Relaxed structures: P-62m TaN(10-10) on Fm-3m BaF2(111)

7 cells of TaN(10-10) on 6 of BaF2(111), with [1-21-6] along [1-21]; the film is strained by −1.9% and −5.0% in the plane and +3.0% along its normal. The learned potential PET-MAD placed the film on the substrate, for up to three pairs of terminations. DFT then relaxed up to 6 Å on each side of the interface, with the rest of the substrate held and the rest of the film rigid, and the same atoms of each slab alone.

The strained slab of P-62m TaN(10-10) alone (63 N and 63 Ta atoms), relaxed in r2SCAN+rVV10:
126
Lattice="0 7.5386 0 -13.0572 0 0 0 0 25.6" pbc="T T F"
Ta -2.265 1.018 6.639
Ta -9.726 2.095 6.639
Ta -4.13 3.172 6.639
Ta -11.592 4.249 6.639
Ta -5.996 5.326 6.639
Ta -0.4 6.403 6.639
Ta -7.861 7.48 6.639
N -9.893 0.068 6.786
N -4.297 1.145 6.786
N -11.758 2.222 6.786
N -6.162 3.299 6.786
N -0.567 4.376 6.786
N -8.028 5.453 6.786
N -2.432 6.53 6.786
N -0.529 0.639 7.738
N -7.99 1.716 7.738
N -2.394 2.793 7.738
N -9.856 3.87 7.738
N -4.26 4.947 7.738
N -11.721 6.024 7.738
N -6.125 7.101 7.738
Ta -11.518 0.547 8.105
Ta -5.922 1.623 8.105
Ta -0.326 2.7 8.105
Ta -7.788 3.777 8.105
Ta -2.192 4.854 8.105
Ta -9.653 5.931 8.105
Ta -4.057 7.008 8.105
Ta -1.231 0.031 9.584
N -4.603 0.881 9.622
Ta -8.692 1.108 9.584
N -12.064 1.958 9.621
Ta -3.096 2.185 9.584
N -6.469 3.035 9.622
Ta -10.557 3.262 9.584
N -0.873 4.112 9.622
Ta -4.962 4.339 9.584
N -8.334 5.188 9.621
Ta -12.423 5.416 9.584
N -2.738 6.266 9.622
Ta -6.827 6.493 9.584
N -10.199 7.342 9.621
Ta -11.513 0.553 11.142
Ta -5.917 1.63 11.142
Ta -0.321 2.707 11.142
Ta -7.782 3.784 11.142
Ta -2.186 4.861 11.142
Ta -9.648 5.938 11.142
Ta -4.052 7.014 11.142
N -0.543 0.628 11.411
N -8.004 1.705 11.411
N -2.408 2.781 11.411
N -9.87 3.858 11.411
N -4.274 4.935 11.411
N -11.735 6.012 11.411
N -6.139 7.089 11.411
N -9.868 0.095 12.407
N -4.272 1.172 12.407
N -11.733 2.249 12.407
N -6.137 3.326 12.407
N -0.541 4.403 12.407
N -8.003 5.48 12.407
N -2.407 6.557 12.407
Ta -7.776 0.015 12.703
Ta -2.18 1.092 12.703
Ta -9.642 2.169 12.703
Ta -4.046 3.246 12.703
Ta -11.507 4.323 12.703
Ta -5.911 5.4 12.703
Ta -0.315 6.477 12.703
N -0.863 0.35 14.239
Ta -4.955 0.574 14.232
N -8.325 1.427 14.239
Ta -12.416 1.651 14.232
N -2.729 2.504 14.239
Ta -6.821 2.728 14.232
N -10.19 3.581 14.239
Ta -1.225 3.805 14.232
N -4.594 4.658 14.239
Ta -8.686 4.882 14.232
N -12.055 5.735 14.239
Ta -3.09 5.959 14.232
N -6.459 6.812 14.239
Ta -10.551 7.036 14.232
Ta -7.791 0.004 15.767
Ta -2.195 1.081 15.767
Ta -9.656 2.158 15.767
Ta -4.06 3.234 15.767
Ta -11.521 4.311 15.767
Ta -5.925 5.388 15.767
Ta -0.329 6.465 15.767
N -9.888 0.073 16.045
N -4.292 1.15 16.045
N -11.753 2.227 16.045
N -6.157 3.304 16.045
N -0.561 4.381 16.045
N -8.023 5.458 16.045
N -2.427 6.535 16.045
N -0.578 0.596 17.124
N -8.039 1.673 17.124
N -2.443 2.75 17.124
N -9.905 3.827 17.124
N -4.309 4.904 17.124
N -11.77 5.981 17.124
N -6.174 7.058 17.124
Ta -11.49 0.57 17.376
Ta -5.894 1.647 17.376
Ta -0.298 2.724 17.376
Ta -7.759 3.8 17.376
Ta -2.163 4.877 17.376
Ta -9.625 5.954 17.376
Ta -4.029 7.031 17.376
N -4.511 0.965 18.772
N -11.972 2.042 18.772
N -6.376 3.119 18.772
N -0.78 4.196 18.772
N -8.241 5.273 18.772
N -2.645 6.349 18.772
N -10.107 7.426 18.772
Ta -1.219 0.039 18.925
Ta -8.68 1.116 18.925
Ta -3.084 2.193 18.925
Ta -10.546 3.27 18.925
Ta -4.949 4.347 18.925
Ta -12.411 5.424 18.925
Ta -6.815 6.501 18.925
